Relaxed crystal structures

Ho3ZrN4 (Cmmm), relaxed in r2SCAN:
{"group": "Cmmm", "cell": {"a": 6.762, "b": 9.532, "c": 3.37}, "sites": [["Ho", "2a", 0, 0, 0], ["Ho", "4f", 0.25, 0.25, 0.5], ["Zr", "2b", 0.5, 0, 0], ["N", "4h", 0.2618, 0, 0.5], ["N", "4i", 0, 0.2576, 0]]}

TiMoN2 (P63/mmc), no spin, relaxed in r2SCAN:
{"group": "P6_3/mmc", "cell": {"a": 2.926, "c": 10.503}, "sites": [["Ti", "2a", 0, 0, 0], ["Mo", "2d", "1/3", "2/3", 0.75], ["N", "4f", "1/3", "2/3", 0.1212]]}
